Relaxed structures: amorphous Al50Bi50 oxide

A learned potential made each cell by melting and quenching, and DFT then relaxed it at 0 K.

A cell of the glass, with its volume free (Al20Bi20O60), relaxed in r2SCAN+rVV10:
100
Lattice="11.2135 0 0 0 11.2135 0 0 0 11.2135" pbc="T T T"
O 9.965 5.189 0.074
O 6.488 1.538 0.198
O 9.222 11.123 0.209
Bi 0.677 9.286 0.298
Al 10.604 1.16 0.422
O 6.958 4.427 0.548
O 0.689 2.683 0.564
Al 8.794 9.548 0.891
O 9.026 2.538 0.99
O 7.108 9.324 0.986
Al 7.294 2.758 1.123
Bi 4.193 4.45 1.16
Bi 8.411 6.311 1.283
Bi 0.929 5.564 1.648
O 3.354 6.387 1.564
O 4.374 8.823 1.998
Bi 3.298 10.802 2.117
O 10.969 1.016 2.157
O 1.801 9.055 2.204
O 10.354 6.703 2.318
Al 6.025 9.381 2.299
Al 0.99 2.436 2.356
O 2.568 3.641 2.355
O 9.683 9.529 2.451
O 6.564 2.67 2.754
Al 3.044 7.742 2.754
O 5.591 11.048 2.834
O 0.068 3.791 3.017
O 8.484 4.77 3.042
O 2 1.249 3.248
O 5.564 5.384 3.29
O 1.61 6.762 3.44
Bi 9.526 0.321 3.547
Al 6.885 4.264 3.497
O 6.705 8.182 3.488
Al 5.746 1.344 3.696
Bi 10.948 8.146 3.721
Al 9.865 4.068 3.961
Al 5.573 6.931 4.113
O 3.227 10.283 4.202
O 4.346 2.091 4.399
O 4.02 7.71 4.372
Bi 3.279 3.863 4.516
O 9.253 2.51 4.569
O 11.05 10.982 4.917
O 6.864 1.023 5.039
O 9.118 7.435 5.008
Al 7.522 8.299 5.138
Bi 1.919 0.567 5.215
O 6.955 3.872 5.206
O 10.349 5.016 5.378
Al 4.146 9.378 5.458
Al 7.849 2.382 5.59
O 1.708 2.871 5.626
O 6.573 6.641 5.583
O 8.344 9.867 5.643
O 5.936 9.11 5.8
Al 6.267 5.042 6.32
Al 9.802 6.479 6.383
Bi 2.281 6.911 6.352
O 4.544 4.881 6.47
O 4.381 10.944 6.512
O 0.186 7.296 6.636
O 2.858 8.881 6.621
Bi 6.512 10.966 6.795
Bi 10.067 9.534 6.856
Bi 0.497 4.156 6.994
O 7.829 2.304 7.301
O 10.305 2.753 7.523
O 8.939 7.767 7.614
O 7.118 4.914 7.83
O 9.72 5.252 7.784
Al 8.672 3.75 7.937
O 2.651 6.409 8.429
Bi 6.507 7.339 8.491
O 9.455 10.849 8.451
Bi 0.255 1.031 8.607
Bi 3.822 4.422 8.575
Bi 3.6 10.412 8.62
O 1.563 2.723 8.996
O 4.829 8.727 8.976
O 5.258 0.443 9.182
O 5.303 5.816 9.537
O 5.511 3.322 9.634
Bi 9.968 6.815 9.568
Bi 8.107 0.824 9.748
O 8.305 3.65 9.669
Al 6.776 4.653 9.88
O 10.08 1.969 10.03
O 7.796 6.363 10.016
Al 5.103 1.749 10.344
Bi 3.229 7.338 10.411
O 2.579 9.412 10.501
O 0.663 0.281 10.625
Al 2.081 2.796 10.684
O 2.754 4.487 10.753
Al 9.581 3.525 10.878
O 1.07 7.183 10.997
O 3.533 1.896 11.099
O 9.47 8.191 11.21

A cell of the glass, with its volume free (Al20Bi20O60), relaxed in r2SCAN+rVV10:
100
Lattice="11.4877 0 0 0 11.4877 0 0 0 11.4877" pbc="T T T"
O 2.386 1.594 0.132
Al 10.867 3.652 0.114
O 9.323 4.648 0.113
Al 0.829 10.063 0.082
O 6.971 2.527 0.236
O 1.077 8.341 0.191
O 10.677 10.739 0.239
O 9.998 2.112 0.319
O 4.011 10.899 0.831
O 6.426 5.073 0.895
O 5.882 8.463 0.906
Bi 4.773 2.375 1.001
Bi 8.436 6.698 0.993
Al 4.768 5.562 1.208
O 1.868 6.181 1.256
Bi 6.726 10.423 1.317
Al 2.675 0.432 1.423
O 8.502 9.219 1.447
O 0.451 3.791 1.464
O 3.704 4.186 1.608
Al 0.591 7.359 1.574
O 1.411 10.71 1.648
Bi 8.332 2.49 1.799
O 10.434 6.954 1.827
Al 9.667 10.513 1.751
Al 1.978 4.481 1.922
O 8.545 0.367 2.016
Bi 4.206 8.628 2.36
O 4.701 6.548 2.697
O 6.151 2.434 2.78
O 3.02 1.233 2.915
O 1.126 8.265 2.982
O 8.216 6.338 3.144
Al 0.816 9.972 3.134
O 10.593 10.107 3.155
O 5.918 9.678 3.268
O 1.728 4.324 3.702
Bi 11.193 3.64 3.923
Bi 6.303 5.3 3.891
Bi 9.795 7.655 4.006
Al 2.022 1.033 4.325
O 0.413 1.708 4.39
O 1.744 10.707 4.43
Bi 2.164 6.657 4.457
O 3.836 8.68 4.611
O 4.349 3.828 4.721
O 11.477 6.134 4.692
Bi 5.595 2.121 4.803
O 7.121 3.569 5.17
O 8.194 8.892 5.233
O 6.082 6.819 5.43
Bi 6.019 9.016 5.39
Al 2.596 9.565 5.525
O 2.906 1.383 5.81
O 1.499 8.234 5.87
O 10.741 3.987 6.095
Bi 10.42 11.279 6.192
Bi 2.996 3.692 6.346
Al 10.914 5.741 6.347
O 3.075 5.922 6.349
O 9.578 6.877 6.363
Al 8.745 8.334 6.864
O 3.226 10.331 6.935
O 0.684 0.102 7.186
Al 2.41 0.361 7.207
Bi 7.992 2.799 7.337
O 9.723 1.395 7.432
O 4.803 3.298 7.387
Bi 6.378 6.019 7.535
O 9.449 9.832 7.52
O 6.794 0.881 7.59
O 0.559 5.864 7.677
Bi 2.467 7.343 7.846
O 7.283 7.943 7.77
Bi 11.307 2.797 8.092
O 4.67 6.919 8.356
O 2.629 1.372 8.646
O 9.497 3.902 8.649
Bi 7.463 10.692 8.754
Bi 5.104 2.016 9.035
O 6.93 3.132 9.19
Al 0.256 5.765 9.43
O 11.477 1.206 9.823
O 1.807 6.424 9.827
O 10.206 6.492 9.767
Al 9.102 5.167 9.856
O 7.369 5.558 9.897
O 5.359 10.368 9.922
Al 1.716 1.037 10.106
O 0.197 4.111 10.099
O 8.516 0.205 10.221
Bi 5.52 7.876 10.247
O 1.982 10.761 10.407
O 3.461 8.593 10.493
O 4.869 3.607 10.631
Al 3.757 10.307 10.667
Al 10.082 0.69 10.773
Al 6.623 4.096 10.761
Al 2.529 7.166 11.204
O 4.174 6.475 11.373

A cell of the glass, with its volume free (Al20Bi20O60), relaxed in r2SCAN+rVV10:
100
Lattice="11.3447 0 0 0 11.3447 0 0 0 11.3447" pbc="T T T"
O 10.443 6.894 0.08
O 1.611 10.278 0.193
O 6.302 1.223 0.257
O 0.062 4.096 0.35
O 3.465 7.813 0.344
Al 5.473 2.759 0.694
O 7.051 3.551 0.788
Bi 8.692 7.92 0.773
Al 7.911 1.724 1.006
O 0.408 1.136 1.054
Al 7.086 5.209 1.275
O 8.8 0.104 1.41
Bi 2.476 0.571 1.424
Bi 1.08 8.529 1.364
Al 0.259 2.823 1.543
O 2.069 3.039 1.464
O 10.414 9.426 1.514
O 2.988 5.438 1.646
Al 4.059 6.823 1.616
O 5.642 6.091 1.708
O 4.648 2.964 2.248
Al 3.195 3.918 2.53
O 2.3 9.928 2.694
Al 9.643 10.569 2.686
O 7.661 2.003 2.809
O 7.968 5.391 2.806
O 7.079 8.359 3.042
O 10.946 2.886 3.145
O 4.092 7.691 3.166
O 5.247 10.363 3.345
Al 3.819 9.408 3.537
O 11.096 11.012 3.557
Bi 8.547 3.662 3.942
Bi 6.148 6.799 3.899
Bi 5.651 1.597 4.022
O 0.598 8.471 4.022
O 8.553 10.175 3.994
O 2.64 4.273 4.116
Al 6.742 9.824 4.206
Bi 1.057 6.407 4.364
Al 1.301 10.178 4.379
O 1.843 0.719 4.505
Bi 11.162 1.447 4.836
O 6.557 3.453 4.828
O 2.981 9.704 5.063
O 6.61 0.031 5.294
O 6.307 8.614 5.552
Bi 9.8 9.153 5.579
O 4.008 2.31 5.808
O 2.583 6.71 5.784
Bi 3.793 4.52 5.898
Al 2.629 1.231 6.043
O 0.267 10.492 6.026
O 11.098 6.5 6.105
O 8.787 4.777 6.322
O 1.16 1.992 6.679
O 8.583 7.535 6.726
Al 7.344 0.298 6.842
O 8.156 1.888 6.859
O 1.979 4.483 7.046
Al 9.617 6.146 7.03
O 8.669 10.448 7.007
Bi 7.057 3.811 7.073
Al 6.913 7.941 7.084
Bi 3.811 9.532 7.062
O 3.084 0.122 7.317
O 6.096 6.429 7.46
O 1.841 8.816 7.495
Bi 1.493 6.604 7.658
Al 0.585 10.038 7.721
Al 1.093 3.221 7.902
O 6.092 0.364 8.126
O 10.526 9.033 8.228
O 4.615 4.219 8.259
O 10.866 3.657 8.508
O 7.057 8.95 8.543
Al 8.776 9.601 8.646
Bi 9.412 2.028 8.762
O 10.13 6.358 8.761
O 3.448 6.854 8.974
O 0.833 11.15 9.026
Bi 4.073 2.213 9.105
O 8.078 3.637 9.063
O 2.063 2.915 9.349
Bi 5.311 5.87 9.324
O 3.47 9.647 9.482
O 8.376 11.121 9.61
Al 10.686 7.799 9.752
Al 2.275 10.86 9.946
Bi 6.285 10.735 9.954
O 1.09 7.973 10.142
Al 2.865 8.112 10.087
O 9.23 8.776 10.23
Bi 9.625 4.865 10.418
O 3.241 0.786 10.698
O 4.345 3.463 10.89
Bi 2.124 4.463 11.05
O 9.297 2.051 11.181
Bi 10.304 11.336 11.156
O 7.805 6.071 11.266

A cell of the glass, with its volume free (Al20Bi20O60), relaxed in r2SCAN+rVV10:
100
Lattice="11.5092 0 0 0 11.5092 0 0 0 11.5092" pbc="T T T"
O 8.259 1.082 0.226
Bi 0.225 5.041 0.346
O 1.312 6.873 0.342
Bi 1.003 1.387 0.447
O 9.574 5.724 0.444
Bi 6.145 6.718 0.391
O 7.857 8.173 0.384
O 6.232 10.541 0.507
O 2.332 3.955 0.686
Al 10.996 9.84 0.653
O 4.769 4.877 0.766
O 9.4 10.19 1.388
O 3.876 10.441 1.423
O 5.048 8.073 1.591
Bi 2.625 8.315 1.674
O 7.212 2.795 1.844
Al 8.509 8.762 1.914
O 0.666 9.573 1.922
O 7.276 5.85 1.985
Al 5.623 9.766 2.015
Al 9.23 5.88 2.184
O 1.83 0.57 2.271
O 10.233 2.275 2.282
Bi 8.462 1.095 2.396
Bi 3.58 4.346 2.496
O 11.011 5.155 2.491
Al 7.106 4.26 2.774
O 9.416 7.536 2.767
Al 3.609 0.034 2.94
O 7.127 9.193 2.858
O 3.088 6.364 2.962
Al 10.346 3.716 3.279
Al 0.99 10.815 3.262
O 3.997 1.745 3.414
O 8.753 4.515 3.425
O 5.222 10.783 3.413
O 5.705 4.089 3.797
O 2.595 10.219 3.824
O 11.192 10.093 4.23
O 6.647 1.361 4.402
Al 5.294 2.468 4.407
Bi 11.079 7.983 4.414
Bi 1.607 2.539 4.615
O 0.856 0.594 4.683
Al 3.158 6.753 4.685
Bi 6.579 7.973 4.669
O 11.078 3.262 4.798
Al 5.904 11.348 5.004
O 1.779 7.787 5.066
O 4.434 7.983 5.052
O 9.441 0.083 5.493
O 3.144 5.204 5.466
O 6.872 9.922 5.534
O 9.337 8.81 5.703
Al 11.231 11.205 5.742
O 4.207 11.461 5.666
Bi 2.833 9.583 5.872
O 4.656 2.698 6.116
Al 8.487 10.293 6.226
Bi 9.526 2.223 6.257
O 10.521 6.397 6.343
O 7.645 6.98 6.615
O 1.864 2.704 6.681
O 0.59 9.965 6.698
O 6.273 0.643 6.892
Al 4.58 1.083 6.946
Bi 7.291 4.911 6.874
Al 9.293 7.519 6.888
O 11.144 1.038 7.076
Bi 3.696 4.33 7.298
O 5.47 5.433 7.586
Al 0.609 2.296 7.842
O 10.853 3.564 7.776
Bi 0.361 5.605 7.771
O 8.384 10.708 7.918
Al 7.382 0.607 8.2
O 8.401 2.084 8.209
O 9.932 8.228 8.334
O 3.705 0.84 8.385
O 8.522 5.177 8.559
O 1.307 7.79 8.792
Bi 0.051 9.523 8.821
O 1.33 2.238 9.413
Al 3.023 1.817 9.611
Bi 9.135 3.505 9.704
O 10.997 5.748 9.693
O 6.599 0.482 9.763
O 4.079 3.147 10.013
O 3.002 5.79 9.955
Bi 9.278 7.12 10.249
Al 2.125 7.261 10.269
O 7.144 3.682 10.402
Bi 4.196 10.535 10.807
O 10.681 8.631 10.924
Bi 8.032 10.646 10.864
Al 3.542 4.493 10.975
O 2.978 8.67 10.964
O 2.91 0.77 11.051
O 11.496 11.228 11.229
Bi 6.224 2.142 11.37

A cell of the glass, with its volume free (Al20Bi20O60), relaxed in r2SCAN+rVV10:
100
Lattice="11.3799 0 0 0 11.3799 0 0 0 11.3799" pbc="T T T"
Al 6.554 3.265 0.045
O 0.512 7.361 0.038
Bi 2.332 5.728 0.176
O 9.744 8.683 0.179
Al 8.061 9.171 0.188
Bi 9.258 1.233 0.297
O 5.271 11.115 0.355
Al 10.657 4.234 0.465
Bi 0.749 9.481 0.573
Al 10.226 7.119 0.712
Al 2.34 2.225 0.929
O 5.576 4.535 0.95
O 0.688 4.899 1.253
O 6.655 2.036 1.464
Al 5.129 0.916 1.705
O 3.975 2.295 1.698
O 9.427 4.014 1.693
O 2.295 8.642 1.803
O 7.645 9.522 1.835
Al 4.484 3.961 2.144
O 3.047 4.932 2.233
Bi 4.297 9.242 2.194
O 1.315 2.513 2.304
O 3.666 11.225 2.293
O 9.864 7.003 2.374
O 10.764 10.155 2.615
Al 1.529 4.192 2.823
Bi 9.616 5.127 3.45
Bi 9.065 9.087 3.446
O 5.709 0.815 3.494
Bi 7.055 2.463 3.638
O 5.282 3.976 3.748
O 0.333 5.072 3.831
Bi 10.939 0.636 3.897
O 9.661 2.945 4.236
O 4.251 9.543 4.369
Bi 3.891 0.282 4.578
O 2.518 4.116 4.634
O 9.126 11.061 4.692
Bi 1.374 8.606 4.914
O 10.7 8.457 5.111
Al 4.21 4.181 5.162
O 0.987 11.219 5.295
Al 1.266 5.142 5.386
O 7.634 1.662 5.796
O 1.535 6.758 5.866
O 4.489 2.658 5.995
Bi 9.653 3.202 6.296
O 4.562 5.513 6.307
Al 8.888 0.291 6.358
O 10.431 1.278 6.396
O 0.244 4.094 6.37
O 5.039 11.327 6.509
Bi 6.719 6.097 6.651
O 6.971 8.44 6.809
Bi 2.129 2.433 6.987
Bi 4.969 9.211 6.952
Al 0.502 10.922 6.991
O 1.585 9.463 7.055
Bi 6.079 1.954 7.283
Bi 9.881 8.01 7.284
O 2.349 4.626 7.414
O 10.25 10.36 7.387
O 7.051 4.059 7.496
Al 3.681 5.808 7.891
O 8.116 0.299 7.96
Al 0.695 4.614 8.187
O 10.614 5.637 8.272
O 8.146 6.546 8.322
O 1.242 0.459 8.375
O 5.678 6.872 8.426
O 2.992 7.321 8.369
Al 1.744 8.468 8.519
O 3.429 2.135 8.641
O 0.593 2.891 8.595
O 0.066 8.008 8.831
Al 7.108 8.206 8.803
O 8.708 9.031 8.847
O 5.799 9.608 8.92
Al 9.233 10.717 8.962
Bi 8.591 4.539 9.077
O 4.223 4.921 9.351
Bi 2.996 11.362 9.595
Al 0.345 1.61 9.785
O 1.164 5.369 9.768
Al 11.222 6.516 9.76
Bi 6.276 0.203 9.927
O 10.371 0.414 9.921
Al 3.898 3.297 9.883
O 2.026 9.492 9.976
O 5.306 2.475 10.449
O 7.092 4.832 10.514
O 7.94 2.357 10.553
O 7.092 7.985 10.65
Bi 5.582 6.291 10.653
O 8.153 10.773 10.657
O 1.724 1.047 11.005
O 10.836 2.711 10.999
O 10.025 5.729 10.954
O 2.68 3.534 11.141

A cell of the glass, with its volume free (Al20Bi20O60), relaxed in r2SCAN+rVV10:
100
Lattice="11.4846 0 0 0 11.4846 0 0 0 11.4846" pbc="T T T"
Al 5.819 1.939 0.034
O 2.846 10.49 0.071
Al 0.092 2.385 0.304
O 9.594 6.536 0.327
O 7.089 7.67 0.508
Al 5.513 8.484 0.527
Al 2.768 0.728 0.633
O 5.745 10.235 0.692
O 1.177 8.309 0.794
Bi 9.138 8.65 0.835
O 8.515 11.059 0.758
O 3.128 5.271 0.925
Al 9.904 0.626 1.489
O 6.142 1.741 1.728
O 4.425 7.898 1.714
Al 10.083 5.711 1.842
O 0.334 5.525 1.861
O 10.882 10.705 1.915
O 11.168 2.211 2.084
Al 3.889 6.318 2.097
O 9.125 4.301 2.239
O 2.932 0.967 2.335
Bi 4.054 3.374 2.344
Bi 6.96 11.447 2.412
Bi 2.246 8.918 2.524
O 8.825 1.323 2.741
O 5.014 5.278 2.942
Al 9.712 2.843 2.957
O 2.529 6.853 3.133
O 9.55 6.816 3.153
Al 1.378 5.474 3.255
O 2.309 4.015 3.435
Bi 7.359 6.155 3.377
Al 10.821 10.247 3.593
O 0.41 8.817 3.733
Al 3.804 0.743 3.829
O 5.077 11.061 3.895
O 6.846 8.163 4.094
O 4.377 2.36 4.24
O 9.397 9.544 4.322
Bi 0.887 2.087 4.436
O 11.271 0.1 4.603
O 10.32 3.002 4.633
O 0.569 5.763 4.782
O 2.547 0.27 4.948
Bi 10.729 7.497 5.02
Al 7.953 9.042 5.138
Bi 4.791 7.165 5.327
O 7.03 5.715 5.39
Al 5.336 10.478 5.532
O 7.111 10.511 5.666
O 4.327 9.114 5.931
Bi 3.921 3.78 6.113
O 1.731 3.891 6.248
Al 10.987 0.072 6.349
Bi 8.949 3.034 6.433
Al 1.449 5.82 6.399
O 3.244 5.995 6.506
O 1.042 7.588 6.539
O 9.402 0.706 6.6
O 8.304 8.116 6.614
O 0.683 1.361 6.719
O 4.851 0.082 6.82
Al 7.501 6.539 6.995
Al 7.87 11.444 6.979
Bi 2.636 11.482 6.987
O 8.844 5.333 7.168
O 11.478 10.153 7.209
O 7.171 1.549 7.349
O 5.738 6.948 7.258
O 3.258 2.046 7.426
Al 0.458 8.593 7.838
O 0.609 5.358 7.949
O 10.328 3.259 8.017
O 5.137 3.832 8.148
Bi 1.035 3.106 8.193
O 10.416 7.815 8.337
O 8.042 10.255 8.259
Bi 5.344 1.673 8.376
Al 8.79 8.624 8.518
Bi 4.045 7.163 8.736
Bi 10.175 5.589 8.792
O 7.89 7.09 8.939
O 1.595 8.765 9.203
O 3.048 5.11 9.58
Al 4.687 4.458 9.782
O 5.449 6.04 9.959
Bi 8.756 0.127 10.135
O 9.24 9.271 10.288
O 6.738 0.891 10.414
O 4.78 8.512 10.407
Bi 4.738 10.685 10.351
Bi 7.46 5.954 10.707
O 5.611 3.542 10.926
O 0.387 3.879 10.923
Bi 0.89 9.867 10.867
Bi 1.449 5.697 11.196
O 4.216 1.226 11.265
O 1.347 1.276 11.364
O 10.096 1.477 11.41
